Relaxed surfaces of Li3CuV4O12 (C2)

Miller indices refer to the conventional cell with roughly a = 10.1 Å, b = 8.4 Å, c = 5.8 Å, beta = 110.5°. A slab's termination, or an adsorbate's site, needn't be the most stable one. Unless it was free, the lattice is the bulk crystal's, which may come from another functional.

A (110) slab (2 Cu, 6 Li, 24 O and 8 V atoms), relaxed in r2SCAN with the first 18 atoms held:
40
Lattice="5.8791 0 0 1.8548 6.3146 0 0 0 28.5927" pbc="T T F"
O 7.034 4.037 11.69
Li 1.855 5.887 11.694
V 0.982 2.573 12.38
O 3.872 0.207 12.56
Li 4.794 4.81 12.947
O 5.258 2.711 13.192
O 2.554 6.169 13.523
V 3.933 1.532 13.553
O 2.317 2.356 13.621
O 4.18 0.991 15.07
O 4.33 4.883 15.059
V 2.728 5.707 15.074
O 1.393 4.513 15.474
Cu 1.855 2.485 15.652
O 0.949 0.769 16.025
V 5.656 4.703 16.279
Li 4.794 1.385 16.932
O 5.409 3.285 17.042
O 6.456 5.206 7.23
V 6.66 4.793 8.736
O 2.444 4.088 8.888
O 5.331 3.567 9.171
Cu 5.377 1.667 9.722
O 6.541 6.205 9.703
V 3.736 3.777 10.018
Li 2.98 0.446 10.804
O 3.46 2.364 10.845
O 3.88 5.031 11.107
O 0.854 1.413 11.17
O 2.743 2.292 17.461
O 5.752 5.88 17.451
Li 1.75 0.539 17.83
O 3.001 4.986 17.933
V 2.872 3.495 18.637
O 5.938 1.111 18.819
Li 7.117 5.64 18.857
O 1.316 3.649 19.487
O 4.19 3.185 19.749
V 5.839 2.448 19.85
O 6.036 1.931 21.328

A (100) slab (3 Cu, 9 Li, 36 O and 12 V atoms), relaxed in r2SCAN:
60
Lattice="5.8791 0 0 0 8.2324 0 0 0 30.9027" pbc="T T F"
O 5.292 1.746 6.954
O 3.43 8.003 7.456
O 0.434 7.504 7.646
V 5.016 0.491 7.864
V 2.066 7.26 8.317
O 2.374 5.718 8.737
O 5.001 0.975 9.557
O 1.993 8.004 9.819
Li 3.365 0.698 10.658
Cu 5.555 2.344 10.745
Li 2.577 6.214 10.674
Li 0.229 7.888 10.695
O 3.964 7.342 11.706
O 0.815 6.348 11.846
O 0.831 1.097 11.86
O 5.451 3.824 12.004
O 2.512 4.341 12.062
O 3.558 1.811 12.234
V 0.916 4.913 12.633
V 3.838 3.347 12.734
V 3.954 7.473 13.36
V 0.981 0.856 13.487
O 4.193 5.967 13.934
O 2.333 7.96 14.02
O 5.268 0.259 14.073
O 1.118 2.325 14.177
O 0.986 5.169 14.292
O 3.907 3.297 14.383
Li 4.794 1.865 15.451
Li 1.855 3.58 15.451
Li 4.794 4.847 15.451
Cu 1.855 6.507 15.451
O 5.682 3.297 16.52
O 2.723 5.169 16.611
O 2.591 2.325 16.726
O 4.321 0.259 16.83
O 1.376 7.96 16.883
O 5.396 5.967 16.969
V 2.728 0.856 17.416
V 5.635 7.473 17.543
V 5.75 3.347 18.168
V 2.793 4.913 18.269
O 0.151 1.811 18.669
O 1.198 4.341 18.84
O 4.137 3.824 18.898
O 2.879 1.097 19.042
O 2.895 6.348 19.057
O 5.624 7.342 19.197
Li 0.344 0.698 20.245
Cu 4.034 2.344 20.158
Li 1.132 6.214 20.229
Li 3.481 7.888 20.208
O 1.717 8.004 21.083
O 4.587 0.975 21.345
O 1.335 5.718 22.165
V 1.643 7.26 22.586
V 4.573 0.491 23.039
O 3.276 7.504 23.257
O 0.28 8.003 23.447
O 4.297 1.746 23.949

A (110) slab (2 Cu, 6 Li, 24 O and 8 V atoms), relaxed in r2SCAN with the first 14 atoms held:
40
Lattice="5.8791 0 0 1.8548 6.3146 0 0 0 27.0816" pbc="T T F"
O 5.417 3.564 11.593
Cu 5.879 1.537 11.771
O 6.828 6.136 12.144
V 3.801 3.755 12.398
Li 2.94 0.436 13.051
O 3.554 2.337 13.16
O 0.906 1.425 13.523
O 3.862 4.936 13.559
O 7.034 4.037 14.052
Li 1.855 5.887 14.056
V 0.982 2.573 14.742
O 3.872 0.207 14.922
Li 4.794 4.81 15.308
O 5.258 2.711 15.554
O 4.77 0.561 7.366
O 5.197 3.204 7.712
Li 5.615 5.136 7.903
V 4.87 1.773 8.436
O 3.836 5.722 8.664
O 3.201 1.977 9.174
Li 2.882 4.064 9.19
O 6.636 5.117 9.61
V 1.972 0.736 9.654
O 6.203 1.469 9.7
O 2.31 0.211 11.166
O 2.485 3.955 11.191
V 6.752 4.749 11.197
V 3.922 1.539 15.917
O 2.61 5.941 15.928
O 2.302 2.337 15.963
O 4.152 1.052 17.449
O 4.435 4.821 17.542
V 2.817 5.56 17.498
Cu 1.459 2.392 17.946
O 1.544 4.336 18.016
O 0.938 0.663 18.414
V 5.746 4.553 18.794
Li 4.94 1.212 19.255
O 5.375 3.153 19.564
O 5.865 5.793 19.831

A (111) slab (3 Cu, 9 Li, 36 O and 12 V atoms), relaxed in r2SCAN with the first 30 atoms held:
60
Lattice="6.5813 0 0 -3.0894 9.4943 0 0 0 28.5766" pbc="T T F"
O -0.451 7.983 11.892
O 0.591 0.396 12.037
V 0.562 4.304 11.962
O 4.379 1.282 12.102
Cu 3.899 4.737 12.352
Li 2.496 0.34 12.599
O 2.083 3.856 12.885
O -0.781 4.692 12.886
V 5.884 0.812 12.992
O 3.75 6.568 13.08
Li -0.798 6.657 13.71
O 1.174 6.541 13.805
O -0.248 2.102 13.878
V 2.628 7.181 14.163
O 2.459 9.007 14.215
O 2.557 1.378 14.497
V 2.356 3.176 14.546
O -1.266 8.305 14.698
Li -0.799 3.688 14.967
O 3.786 3.801 15.014
O 1.206 3.733 15.601
V 2.219 0.054 15.671
O -0.841 5.64 15.746
O 2.947 6.527 15.811
Cu 5.555 0.487 16.061
Li 1.063 5.584 16.308
O 0.875 0.443 16.595
O 0.651 9.1 16.594
V 4.451 6.056 16.701
O 5.407 2.318 16.789
O 2.33 0.178 7.309
V -0.773 9.3 8.842
Cu 2.427 8.966 9.118
O 0.619 8.16 9.259
O -2.309 8.727 9.324
O 5.257 1.45 9.432
O 2.519 1.298 9.891
Li 0.549 1.429 10.236
V 4.072 2.025 10.471
O 3.961 3.657 10.684
O 0.898 5.695 10.865
V 0.803 7.439 10.926
O 0.189 3.046 11.028
Li -2.423 8.012 11.406
O 2.205 8.067 11.498
Li 0.821 2.29 17.335
O 2.754 2.276 17.429
O -1.728 7.346 17.583
V 4.206 2.938 17.808
O 4.129 4.697 17.832
O 1.013 6.769 18.109
V 0.942 8.383 18.257
Li -2.129 8.923 18.476
O 2.487 9.06 18.91
O -0.272 8.983 19.228
O 0.724 1.638 19.29
Li 2.589 1.399 19.543
O 4.453 2.271 19.455
V 5.81 1.112 19.857
O 5.86 0.821 21.41

A (010) slab (3 Cu, 9 Li, 36 O and 12 V atoms), relaxed in r2SCAN with the first 26 atoms held:
60
Lattice="5.8791 0 0 -2.1696 9.5772 0 0 0 27.4574" pbc="T T F"
Cu 1.855 4.789 11.396
O 0.699 1.406 11.496
O 3.01 8.171 11.496
Li 2.94 0 11.945
O 4.18 3.276 11.928
O -0.47 6.301 11.928
O 0.949 3.731 12.798
O 2.76 5.846 12.798
V 0.873 2.066 12.974
V 2.837 7.511 12.974
Li -1.085 4.789 13.084
O 2.475 1.432 13.499
O 1.234 8.145 13.499
O 5.417 1.422 14.056
O -1.708 8.155 14.056
Li 1.855 4.789 14.41
V 3.801 2.091 14.542
V -0.091 7.487 14.542
O 3.862 3.743 14.653
O -0.153 5.834 14.653
Cu 0 0 15.512
O 1.155 3.383 15.612
O 2.554 6.194 15.612
O 3.554 1.513 16.045
O 0.155 8.065 16.045
Li -1.085 4.789 16.061
O 1.204 3.522 7.338
O 2.505 6.055 7.338
Cu 0 0 8.092
O 1.386 1.091 8.436
O 2.324 8.486 8.436
V 1.103 2.786 8.722
V 2.606 6.791 8.722
Li 2.94 0 9.1
O -0.537 3.156 9.376
O 4.246 6.421 9.376
O 2.409 3.429 9.845
O 1.301 6.149 9.845
V 3.981 2.722 10.406
V -0.271 6.855 10.406
O 3.864 1.053 10.46
O -0.154 8.524 10.46
Li 0 0 10.563
O 0.887 1.064 16.951
O 2.823 8.513 16.951
Li 2.94 0 17.146
V 1.008 2.739 17.103
V 2.702 6.838 17.103
O -0.552 3.364 17.718
O 4.262 6.213 17.718
O 2.365 3.138 18.176
O 1.344 6.439 18.176
Li 0 0 18.285
V 3.997 2.647 18.742
V -0.288 6.93 18.742
O 4.125 0.935 18.851
O -0.415 8.642 18.851
Li 2.94 0 19.901
O 4.145 3.203 20.215
O -0.436 6.374 20.215
